Relaxed structures from a DFT study of the fcc Ir(111) / 7 atomic planes of hcp Ti(0001) / fcc Ir(111) junction

They can include metastable forms and reference structures, such as a clean host or a free molecule. Learned potentials proposed many of the starting structures, and made any amorphous part.

The stack (Ir160Ti91), relaxed in r2SCAN under constraints:
251
Lattice="10.7785 0 0 -5.3892 9.3345 0 0 0 49" pbc="T T F"
Ir 0 1.556 6.5
Ir 2.695 1.556 6.5
Ir 5.389 1.556 6.5
Ir 8.084 1.556 6.5
Ir -1.347 3.889 6.5
Ir 1.347 3.889 6.5
Ir 4.042 3.889 6.5
Ir 6.737 3.889 6.5
Ir -2.695 6.223 6.5
Ir 0 6.223 6.5
Ir 2.695 6.223 6.5
Ir 5.389 6.223 6.5
Ir -4.042 8.557 6.5
Ir -1.347 8.557 6.5
Ir 1.347 8.557 6.5
Ir 4.042 8.557 6.5
Ir 1.347 0.778 8.73
Ir 4.042 0.778 8.73
Ir 6.737 0.778 8.73
Ir 9.431 0.778 8.73
Ir 0 3.111 8.73
Ir 2.695 3.111 8.73
Ir 5.389 3.111 8.73
Ir 8.084 3.111 8.73
Ir -1.347 5.445 8.73
Ir 1.347 5.445 8.73
Ir 4.042 5.445 8.73
Ir 6.737 5.445 8.73
Ir -2.695 7.779 8.73
Ir 0 7.779 8.73
Ir 2.695 7.779 8.73
Ir 5.389 7.779 8.73
Ir 2.705 0.011 10.935
Ir 5.395 0.001 10.939
Ir 1.348 2.34 10.929
Ir 4.05 2.341 10.939
Ir 6.739 2.331 10.937
Ir 9.425 2.334 10.929
Ir -0.014 4.672 10.936
Ir 2.69 4.666 10.937
Ir 5.388 4.667 10.941
Ir 8.072 4.672 10.939
Ir -4.041 7.006 10.936
Ir -1.351 7.006 10.938
Ir 1.346 6.996 10.938
Ir 4.044 6.989 10.938
Ir -5.386 9.331 10.929
Ir 2.698 9.321 10.935
Ir -0.002 1.556 13.119
Ir 4.051 8.523 13.148
Ir 5.402 1.544 13.174
Ir 8.089 1.521 13.152
Ir 2.717 1.581 13.15
Ir -1.383 3.898 13.151
Ir 1.312 3.9 13.152
Ir 4.032 3.903 13.178
Ir 6.727 3.876 13.177
Ir -2.693 6.241 13.171
Ir -0.017 6.231 13.168
Ir 2.677 6.216 13.172
Ir 5.405 6.224 13.177
Ir 1.348 8.538 13.169
Ir -4.016 8.581 13.15
Ir -1.333 8.566 13.168
Ir 9.487 0.725 15.354
Ir 1.361 0.856 15.355
Ir 8.038 3.05 15.449
Ir -0.078 3.089 15.36
Ir 5.466 7.773 15.447
Ir 6.8 0.725 15.48
Ir 4.077 0.84 15.484
Ir 5.378 3.14 15.486
Ir 2.662 3.181 15.452
Ir 1.27 5.416 15.478
Ir 4.073 5.442 15.482
Ir 6.719 5.423 15.483
Ir -1.418 5.452 15.484
Ir 2.729 7.716 15.483
Ir 0.002 7.779 15.509
Ir -2.68 7.864 15.478
Ti 1.186 0.144 17.62
Ti 8.998 1.263 17.622
Ti 6.148 1.851 17.603
Ti 3.359 2.353 17.623
Ti 0.659 3.268 17.621
Ti -2.332 4.055 17.619
Ti 2.586 5.443 17.599
Ti -0.276 6.125 17.624
Ti -3.295 6.719 17.599
Ti 4.417 7.607 17.622
Ti 1.597 8.36 17.626
Ti -1.268 8.863 17.623
Ti 5.404 4.672 17.661
Ti 5.79 0.15 19.882
Ti 2.883 0.827 19.892
Ti 0.023 1.561 19.856
Ti 7.845 2.31 19.923
Ti 4.965 2.992 19.937
Ti 2.146 3.748 19.922
Ti -0.771 4.405 19.891
Ti 7.09 5.127 19.935
Ti 4.175 5.897 19.933
Ti 1.304 6.608 19.878
Ti -1.642 7.263 19.879
Ti -4.536 7.958 19.919
Ti 3.343 8.787 19.893
Ti 1.253 0.364 22.189
Ti 9.15 1.099 22.196
Ti 6.247 1.805 22.22
Ti 3.343 2.511 22.215
Ti 0.447 3.226 22.197
Ti 8.325 3.964 22.216
Ti 5.413 4.674 22.222
Ti 2.515 5.391 22.217
Ti -0.38 6.104 22.198
Ti -3.293 6.826 22.218
Ti 4.574 7.547 22.212
Ti 1.681 8.272 22.199
Ti -1.223 8.979 22.198
Ti 5.831 0.126 24.485
Ti 2.922 0.834 24.477
Ti 0.03 1.567 24.478
Ti 7.91 2.286 24.502
Ti 5.002 2.999 24.503
Ti 2.094 3.721 24.489
Ti -0.798 4.444 24.488
Ti 7.067 5.148 24.504
Ti 4.171 5.868 24.5
Ti 1.27 6.598 24.484
Ti -1.622 7.302 24.474
Ti -4.539 8.035 24.486
Ti 3.334 8.75 24.479
Ti 1.274 0.368 26.758
Ti 9.154 1.078 26.76
Ti 6.258 1.797 26.777
Ti 3.342 2.517 26.759
Ti 0.431 3.242 26.764
Ti 8.324 3.966 26.778
Ti 5.411 4.671 26.784
Ti 2.499 5.39 26.78
Ti -0.378 6.125 26.778
Ti -3.285 6.834 26.758
Ti 4.589 7.538 26.764
Ti 1.698 8.253 26.778
Ti -1.205 8.989 26.761
Ti 2.954 0.821 29.041
Ti 0.041 1.593 29.044
Ti -4.56 8.017 29.044
Ti 5.873 0.099 29.083
Ti 7.948 2.3 29.097
Ti 5.004 2.952 29.097
Ti 2.107 3.654 29.055
Ti -0.791 4.48 29.085
Ti 7.046 5.177 29.098
Ti 4.133 5.853 29.085
Ti 1.275 6.59 29.119
Ti -1.682 7.337 29.053
Ti 3.402 8.775 29.057
Ti 1.278 0.364 31.316
Ti 9.245 1.135 31.376
Ti 6.378 1.822 31.353
Ti 3.354 2.419 31.376
Ti 0.295 3.302 31.357
Ti 8.25 4.05 31.352
Ti 5.38 4.557 31.352
Ti 2.433 5.179 31.356
Ti -0.529 6.287 31.353
Ti -3.372 6.872 31.378
Ti 4.617 7.372 31.358
Ti 1.919 8.299 31.356
Ti -1.078 9.088 31.352
Ir -0.023 1.141 33.493
Ir 2.624 1.119 33.494
Ir 5.265 1.142 33.494
Ir 7.951 1.114 33.5
Ir -1.369 3.413 33.493
Ir 1.37 3.468 33.527
Ir 6.682 3.476 33.468
Ir 4.003 3.557 33.496
Ir -2.682 5.756 33.497
Ir 5.377 5.87 33.492
Ir -1.441 8.08 33.525
Ir -4.106 8.173 33.493
Ir 3.957 8.215 33.529
Ir 0.009 5.756 33.614
Ir 2.662 5.887 33.618
Ir 1.223 8.12 33.628
Ir 1.312 1.921 35.799
Ir 3.993 1.937 35.804
Ir 6.668 1.928 35.809
Ir 9.363 1.914 35.804
Ir -0.041 4.22 35.825
Ir 8.034 4.236 35.808
Ir 2.67 4.277 35.824
Ir 5.353 4.263 35.808
Ir -1.391 6.551 35.824
Ir 4.016 6.612 35.827
Ir 6.7 6.576 35.804
Ir -2.754 8.906 35.799
Ir -0.086 8.927 35.828
Ir 2.61 8.932 35.827
Ir 5.33 8.935 35.799
Ir 1.297 6.585 35.858
Ir 1.298 0.364 38.035
Ir 3.981 0.369 38.038
Ir 6.673 0.369 38.041
Ir 9.378 0.363 38.04
Ir -0.047 2.686 38.038
Ir 2.646 2.703 38.04
Ir 5.336 2.702 38.038
Ir 8.033 2.693 38.038
Ir -1.393 5.018 38.041
Ir 1.302 5.027 38.047
Ir 4.003 5.042 38.042
Ir 6.693 5.032 38.038
Ir -2.74 7.362 38.04
Ir -0.054 7.364 38.047
Ir 2.647 7.371 38.047
Ir 5.349 7.373 38.038
Ir -0.048 1.142 40.246
Ir 2.647 1.142 40.246
Ir 5.341 1.142 40.246
Ir 8.036 1.142 40.246
Ir -1.395 3.476 40.246
Ir 1.299 3.476 40.246
Ir 3.994 3.476 40.246
Ir 6.689 3.476 40.246
Ir -2.742 5.809 40.246
Ir -0.048 5.809 40.246
Ir 2.647 5.809 40.246
Ir 5.341 5.809 40.246
Ir -4.09 8.143 40.246
Ir -1.395 8.143 40.246
Ir 1.299 8.143 40.246
Ir 3.994 8.143 40.246
Ir 1.3 1.92 42.476
Ir 3.994 1.92 42.476
Ir 6.689 1.92 42.476
Ir 9.383 1.92 42.476
Ir -0.048 4.253 42.476
Ir 2.647 4.253 42.476
Ir 5.341 4.253 42.476
Ir 8.036 4.253 42.476
Ir -1.395 6.587 42.476
Ir 1.299 6.587 42.476
Ir 3.994 6.587 42.476
Ir 6.689 6.587 42.476
Ir -2.742 8.921 42.476
Ir -0.048 8.921 42.476
Ir 2.647 8.921 42.476
Ir 5.341 8.921 42.476

The stack (Ir160Ti91), relaxed in r2SCAN under constraints:
251
Lattice="10.7785 0 0 -5.3892 9.3345 0 0 0 49" pbc="T T F"
Ir 0 1.556 6.5
Ir 2.695 1.556 6.5
Ir 5.389 1.556 6.5
Ir 8.084 1.556 6.5
Ir -1.347 3.889 6.5
Ir 1.347 3.889 6.5
Ir 4.042 3.889 6.5
Ir 6.737 3.889 6.5
Ir -2.695 6.223 6.5
Ir 0 6.223 6.5
Ir 2.695 6.223 6.5
Ir 5.389 6.223 6.5
Ir -4.042 8.557 6.5
Ir -1.347 8.557 6.5
Ir 1.347 8.557 6.5
Ir 4.042 8.557 6.5
Ir 1.347 0.778 8.73
Ir 4.042 0.778 8.73
Ir 6.737 0.778 8.73
Ir 9.431 0.778 8.73
Ir 0 3.111 8.73
Ir 2.695 3.111 8.73
Ir 5.389 3.111 8.73
Ir 8.084 3.111 8.73
Ir -1.347 5.445 8.73
Ir 1.347 5.445 8.73
Ir 4.042 5.445 8.73
Ir 6.737 5.445 8.73
Ir -2.695 7.779 8.73
Ir 0 7.779 8.73
Ir 2.695 7.779 8.73
Ir 5.389 7.779 8.73
Ir 0.01 0.012 10.931
Ir 2.7 0.005 10.941
Ir 8.084 0.003 10.93
Ir 1.347 2.337 10.941
Ir 4.037 2.334 10.942
Ir 6.721 2.339 10.932
Ir 9.422 2.338 10.932
Ir 0.002 4.659 10.94
Ir 2.697 4.666 10.939
Ir 5.382 4.672 10.94
Ir 8.077 4.669 10.937
Ir -4.037 7.008 10.936
Ir -1.344 6.994 10.937
Ir 1.351 6.988 10.93
Ir 4.05 7.009 10.931
Ir 0.001 9.327 10.931
Ir 8.047 1.566 13.135
Ir 1.354 8.528 13.13
Ir 4.065 8.583 13.132
Ir 5.368 1.541 13.162
Ir -0.013 1.58 13.167
Ir 2.688 1.552 13.18
Ir -1.374 3.892 13.165
Ir 1.346 3.895 13.18
Ir 4.048 3.893 13.18
Ir 6.719 3.905 13.162
Ir -2.695 6.222 13.165
Ir -0.003 6.199 13.159
Ir 2.72 6.222 13.157
Ir 5.406 6.245 13.162
Ir -1.337 8.531 13.163
Ir -4.022 8.565 13.162
Ir 2.759 7.795 15.348
Ir 6.694 0.713 15.367
Ir 9.38 0.841 15.384
Ir 0.062 7.708 15.44
Ir 1.325 0.848 15.46
Ir 4.025 0.756 15.487
Ir -0.011 3.131 15.488
Ir 2.693 3.112 15.526
Ir 5.337 3.065 15.46
Ir 7.991 3.1 15.453
Ir -1.369 5.405 15.484
Ir 1.424 5.431 15.453
Ir 4.067 5.464 15.486
Ir 6.72 5.492 15.486
Ir -2.644 7.774 15.484
Ir 5.42 7.87 15.45
Ti 9.893 0.265 17.631
Ti 7.066 1.355 17.624
Ti -1.647 3.372 17.607
Ti 6.158 4.082 17.586
Ti 0.173 5.563 17.586
Ti -2.654 6.223 17.618
Ti 5.169 6.766 17.616
Ti 2.112 7.65 17.626
Ti -0.678 8.515 17.613
Ti -3.495 9.006 17.585
Ti 4.038 1.993 17.66
Ti 1.147 2.557 17.66
Ti 3.066 4.745 17.656
Ti 3.523 0.249 19.922
Ti 0.679 0.935 19.927
Ti 8.62 1.675 19.9
Ti 5.673 2.395 19.916
Ti 2.751 3.102 19.948
Ti -0.116 3.862 19.92
Ti 7.755 4.519 19.866
Ti 4.832 5.206 19.915
Ti 1.903 5.979 19.92
Ti -0.973 6.738 19.869
Ti -3.925 7.408 19.869
Ti 3.953 8.086 19.89
Ti 1.065 8.907 19.886
Ti 9.798 0.462 22.204
Ti 6.909 1.204 22.198
Ti 4.003 1.919 22.22
Ti 1.085 2.624 22.224
Ti -1.805 3.343 22.21
Ti 6.072 4.074 22.21
Ti 3.158 4.793 22.219
Ti 0.255 5.505 22.213
Ti -2.642 6.221 22.19
Ti 5.222 6.937 22.204
Ti 2.322 7.667 22.196
Ti -0.564 8.387 22.2
Ti -3.469 9.088 22.216
Ti 3.578 0.247 24.489
Ti 0.667 0.965 24.502
Ti 8.556 1.673 24.499
Ti 5.655 2.399 24.487
Ti 2.742 3.124 24.497
Ti -0.161 3.833 24.502
Ti 7.723 4.549 24.483
Ti 4.819 5.267 24.496
Ti 1.921 5.993 24.487
Ti -0.996 6.714 24.472
Ti -3.895 7.412 24.473
Ti 3.994 8.14 24.493
Ti 1.089 8.858 24.482
Ti 9.8 0.477 26.78
Ti 6.888 1.199 26.761
Ti 3.981 1.926 26.767
Ti 1.089 2.643 26.781
Ti -1.824 3.35 26.779
Ti 6.049 4.071 26.78
Ti 3.163 4.807 26.785
Ti 0.259 5.515 26.759
Ti -2.642 6.216 26.761
Ti 5.244 6.934 26.781
Ti 2.341 7.671 26.766
Ti -0.569 8.38 26.759
Ti -3.471 9.092 26.759
Ti 3.58 0.273 29.044
Ti -1.02 6.699 29.042
Ti 1.106 8.836 29.046
Ti 0.71 0.98 29.099
Ti 8.543 1.637 29.1
Ti 5.648 2.335 29.058
Ti 2.746 3.162 29.086
Ti -0.194 3.859 29.097
Ti 7.676 4.535 29.085
Ti 4.817 5.269 29.122
Ti 1.858 6.019 29.058
Ti -3.836 7.457 29.055
Ti 4.025 8.114 29.087
Ti -0.579 8.382 31.316
Ti 9.909 0.502 31.354
Ti 6.89 1.098 31.38
Ti 3.825 1.983 31.356
Ti 1.002 2.734 31.354
Ti -1.862 3.24 31.354
Ti 5.979 3.856 31.357
Ti 3.012 4.972 31.357
Ti 0.164 5.56 31.377
Ti -2.626 6.061 31.357
Ti 5.455 6.976 31.357
Ti 2.462 7.768 31.36
Ti -3.394 9.153 31.38
Ir 2.143 2.099 33.496
Ir -0.585 2.161 33.47
Ir 4.879 2.155 33.53
Ir 7.512 2.246 33.499
Ir 0.826 4.441 33.499
Ir -1.897 4.555 33.494
Ir 2.063 6.765 33.53
Ir -3.313 6.898 33.528
Ir -0.599 6.857 33.493
Ir -4.706 9.132 33.5
Ir 0.743 9.138 33.495
Ir -1.902 9.159 33.496
Ir 3.385 9.167 33.496
Ir 3.513 4.442 33.624
Ir 6.165 4.573 33.621
Ir 4.726 6.806 33.62
Ir 2.091 0.598 35.806
Ir 4.819 0.606 35.801
Ir 7.499 0.623 35.806
Ir 10.175 0.613 35.81
Ir 0.761 2.92 35.809
Ir 3.465 2.905 35.829
Ir 8.859 2.948 35.809
Ir 6.176 2.963 35.827
Ir 2.114 5.237 35.827
Ir -0.573 5.261 35.805
Ir 7.52 5.298 35.828
Ir -1.943 7.62 35.8
Ir 0.752 7.592 35.8
Ir 3.42 7.614 35.828
Ir 6.115 7.617 35.826
Ir 4.802 5.273 35.859
Ir 0.76 1.378 38.039
Ir 3.457 1.371 38.04
Ir 6.151 1.388 38.041
Ir 8.841 1.388 38.039
Ir -0.581 3.718 38.039
Ir 2.111 3.703 38.043
Ir 4.807 3.713 38.048
Ir 7.508 3.727 38.043
Ir 0.764 6.047 38.041
Ir -1.925 6.058 38.039
Ir 3.45 6.05 38.048
Ir 6.152 6.056 38.049
Ir -3.285 8.382 38.04
Ir -0.587 8.383 38.036
Ir 2.096 8.389 38.039
Ir 4.789 8.389 38.042
Ir -0.586 2.161 40.247
Ir 2.108 2.161 40.247
Ir 4.803 2.161 40.247
Ir 7.497 2.161 40.247
Ir -1.934 4.494 40.247
Ir 0.761 4.494 40.247
Ir 3.456 4.494 40.247
Ir 6.15 4.494 40.247
Ir -3.281 6.828 40.247
Ir -0.586 6.828 40.247
Ir 2.108 6.828 40.247
Ir 4.803 6.828 40.247
Ir -4.628 9.161 40.247
Ir -1.934 9.161 40.247
Ir 0.761 9.161 40.247
Ir 3.456 9.161 40.247
Ir 2.108 0.605 42.477
Ir 4.803 0.605 42.477
Ir 7.497 0.605 42.477
Ir 10.192 0.605 42.477
Ir 0.761 2.938 42.477
Ir 3.456 2.938 42.477
Ir 6.15 2.938 42.477
Ir 8.845 2.938 42.477
Ir -0.586 5.272 42.477
Ir 2.108 5.272 42.477
Ir 4.803 5.272 42.477
Ir 7.497 5.272 42.477
Ir -1.934 7.606 42.477
Ir 0.761 7.606 42.477
Ir 3.456 7.606 42.477
Ir 6.15 7.606 42.477

The stack (Ir160Ti91), relaxed in r2SCAN under constraints:
251
Lattice="10.7785 0 0 -5.3892 9.3345 0 0 0 49" pbc="T T F"
Ir 0 1.556 6.5
Ir 2.695 1.556 6.5
Ir 5.389 1.556 6.5
Ir 8.084 1.556 6.5
Ir -1.347 3.889 6.5
Ir 1.347 3.889 6.5
Ir 4.042 3.889 6.5
Ir 6.737 3.889 6.5
Ir -2.695 6.223 6.5
Ir 0 6.223 6.5
Ir 2.695 6.223 6.5
Ir 5.389 6.223 6.5
Ir -4.042 8.557 6.5
Ir -1.347 8.557 6.5
Ir 1.347 8.557 6.5
Ir 4.042 8.557 6.5
Ir 1.347 0.778 8.73
Ir 4.042 0.778 8.73
Ir 6.737 0.778 8.73
Ir 9.431 0.778 8.73
Ir 0 3.111 8.73
Ir 2.695 3.111 8.73
Ir 5.389 3.111 8.73
Ir 8.084 3.111 8.73
Ir -1.347 5.445 8.73
Ir 1.347 5.445 8.73
Ir 4.042 5.445 8.73
Ir 6.737 5.445 8.73
Ir -2.695 7.779 8.73
Ir 0 7.779 8.73
Ir 2.695 7.779 8.73
Ir 5.389 7.779 8.73
Ir 0.009 0.008 10.938
Ir 5.383 0 10.929
Ir 8.085 0.006 10.929
Ir 1.347 2.333 10.941
Ir 4.03 2.339 10.939
Ir 6.722 2.339 10.936
Ir 9.427 2.332 10.937
Ir 0.002 4.656 10.937
Ir 2.695 4.672 10.936
Ir 5.386 4.672 10.938
Ir 8.083 4.662 10.938
Ir -4.036 7.002 10.939
Ir -1.344 6.987 10.935
Ir 1.351 6.998 10.929
Ir 4.053 7.011 10.934
Ir -2.692 9.332 10.937
Ir 0.009 6.189 13.148
Ir 2.72 6.247 13.149
Ir 1.344 8.557 13.119
Ir 4.064 8.583 13.149
Ir 2.686 1.543 13.178
Ir -0.01 1.57 13.178
Ir 5.354 1.564 13.151
Ir 8.049 1.567 13.152
Ir -1.364 3.882 13.172
Ir 1.363 3.891 13.177
Ir 4.045 3.908 13.172
Ir 6.72 3.898 13.169
Ir -2.694 6.204 13.169
Ir 5.404 6.233 13.168
Ir -4.029 8.546 13.173
Ir -1.342 8.522 13.152
Ir 3.996 0.717 15.448
Ir 6.658 0.754 15.363
Ir 1.425 5.44 15.445
Ir 0.056 7.725 15.355
Ir 2.708 7.856 15.35
Ir 1.335 0.808 15.486
Ir 9.398 0.846 15.451
Ir 0.032 3.109 15.481
Ir 2.678 3.089 15.484
Ir 5.32 3.119 15.483
Ir 8.005 3.082 15.478
Ir -1.314 5.382 15.482
Ir 6.739 5.447 15.508
Ir 4.058 5.532 15.478
Ir -2.631 7.728 15.48
Ir 5.424 7.842 15.483
Ti 10.099 0.03 17.624
Ti 7.398 0.947 17.622
Ti 4.403 1.729 17.616
Ti -1.455 3.121 17.597
Ti 6.459 3.801 17.624
Ti 3.441 4.394 17.599
Ti 0.376 5.286 17.62
Ti -2.444 6.035 17.626
Ti 5.471 6.538 17.624
Ti 2.536 7.154 17.62
Ti -0.427 8.275 17.622
Ti -3.279 8.86 17.602
Ti 1.361 2.347 17.663
Ti 0.924 0.664 19.936
Ti 8.885 1.426 19.922
Ti 5.966 2.081 19.89
Ti 3.051 2.803 19.933
Ti 0.13 3.577 19.933
Ti 8.039 4.282 19.88
Ti 5.095 4.939 19.881
Ti 2.199 5.635 19.919
Ti -0.701 6.463 19.893
Ti -3.641 7.16 19.884
Ti 4.23 7.835 19.893
Ti 1.372 8.57 19.855
Ti -1.586 9.32 19.923
Ti 10.077 0.181 22.215
Ti 7.182 0.9 22.196
Ti 4.285 1.64 22.214
Ti 1.37 2.35 22.212
Ti -1.53 3.064 22.22
Ti 6.355 3.781 22.201
Ti 3.44 4.506 22.219
Ti 0.53 5.229 22.214
Ti -2.36 5.949 22.203
Ti 5.509 6.653 22.202
Ti 2.6 7.376 22.195
Ti -0.279 8.107 22.195
Ti -3.185 8.814 22.22
Ti 0.949 0.683 24.489
Ti 8.823 1.387 24.49
Ti 5.949 2.112 24.489
Ti 3.028 2.821 24.49
Ti 0.136 3.553 24.489
Ti 8.006 4.281 24.489
Ti 5.113 4.975 24.489
Ti 2.199 5.716 24.489
Ti -0.71 6.436 24.489
Ti -3.617 7.134 24.49
Ti 4.263 7.841 24.489
Ti 1.371 8.575 24.489
Ti -1.519 9.287 24.489
Ti 10.081 0.182 26.765
Ti 7.186 0.901 26.784
Ti 4.289 1.64 26.764
Ti 1.374 2.35 26.766
Ti -1.527 3.064 26.759
Ti 6.358 3.781 26.777
Ti 3.443 4.507 26.759
Ti 0.533 5.229 26.764
Ti -2.357 5.95 26.777
Ti 5.511 6.653 26.777
Ti 2.603 7.376 26.783
Ti -0.276 8.107 26.783
Ti -3.182 8.815 26.759
Ti 0.931 0.663 29.045
Ti 3.056 2.805 29.044
Ti 0.139 3.579 29.046
Ti 8.894 1.426 29.058
Ti 5.973 2.083 29.087
Ti 8.047 4.282 29.098
Ti 5.103 4.939 29.096
Ti 2.206 5.637 29.058
Ti -0.692 6.463 29.087
Ti -3.633 7.16 29.097
Ti 4.236 7.835 29.086
Ti 1.377 8.573 29.124
Ti -1.581 9.321 29.055
Ti 1.375 2.346 31.316
Ti 10.11 0.024 31.358
Ti 7.409 0.952 31.358
Ti 4.41 1.732 31.358
Ti -1.436 3.121 31.381
Ti 6.475 3.804 31.355
Ti 3.451 4.399 31.379
Ti 0.392 5.288 31.361
Ti -2.429 6.032 31.353
Ti 5.481 6.538 31.353
Ti 2.537 7.161 31.359
Ti -0.423 8.272 31.356
Ti -3.269 8.855 31.38
Ir 4.039 0.718 33.528
Ir 1.375 0.81 33.495
Ir 9.437 0.85 33.531
Ir 0.07 3.112 33.496
Ir 2.717 3.09 33.494
Ir 5.358 3.115 33.497
Ir 8.043 3.085 33.502
Ir -1.277 5.384 33.495
Ir 1.464 5.44 33.532
Ir 6.775 5.449 33.47
Ir 4.096 5.531 33.499
Ir -2.59 7.729 33.498
Ir 5.466 7.843 33.496
Ir 6.702 0.755 33.625
Ir 0.1 7.726 33.616
Ir 2.752 7.857 33.627
Ir 2.727 1.544 35.801
Ir 0.032 1.572 35.801
Ir 5.395 1.564 35.829
Ir 8.09 1.568 35.829
Ir -1.324 3.885 35.806
Ir 1.404 3.892 35.801
Ir 4.085 3.908 35.806
Ir 6.761 3.9 35.81
Ir -2.653 6.207 35.81
Ir 0.05 6.191 35.828
Ir 2.762 6.248 35.828
Ir 5.445 6.234 35.81
Ir -3.987 8.547 35.806
Ir -1.3 8.523 35.826
Ir 4.107 8.584 35.83
Ir 1.387 8.557 35.86
Ir 0.051 0.009 38.041
Ir 5.426 0.001 38.049
Ir 8.127 0.008 38.05
Ir -1.31 2.334 38.042
Ir 1.389 2.335 38.037
Ir 4.072 2.34 38.04
Ir 6.764 2.34 38.043
Ir -2.654 4.664 38.04
Ir 0.044 4.657 38.04
Ir 2.737 4.674 38.042
Ir 5.427 4.674 38.04
Ir -3.994 7.004 38.04
Ir -1.302 6.989 38.043
Ir 1.393 6.999 38.049
Ir 4.095 7.013 38.044
Ir -2.649 9.333 38.041
Ir 1.39 0.779 40.248
Ir 4.085 0.779 40.248
Ir 6.779 0.779 40.248
Ir 9.474 0.779 40.248
Ir 0.043 3.113 40.248
Ir 2.737 3.113 40.248
Ir 5.432 3.113 40.248
Ir 8.127 3.113 40.248
Ir -1.305 5.447 40.248
Ir 1.39 5.447 40.248
Ir 4.085 5.447 40.248
Ir 6.779 5.447 40.248
Ir -2.652 7.78 40.248
Ir 0.043 7.78 40.248
Ir 2.737 7.78 40.248
Ir 5.432 7.78 40.248
Ir 0.043 1.557 42.479
Ir 2.737 1.557 42.479
Ir 5.432 1.557 42.479
Ir 8.127 1.557 42.479
Ir -1.305 3.891 42.479
Ir 1.39 3.891 42.479
Ir 4.085 3.891 42.479
Ir 6.779 3.891 42.479
Ir -2.652 6.225 42.479
Ir 0.043 6.225 42.479
Ir 2.737 6.225 42.479
Ir 5.432 6.225 42.479
Ir -3.999 8.558 42.479
Ir -1.305 8.558 42.479
Ir 1.39 8.558 42.479
Ir 4.085 8.558 42.479
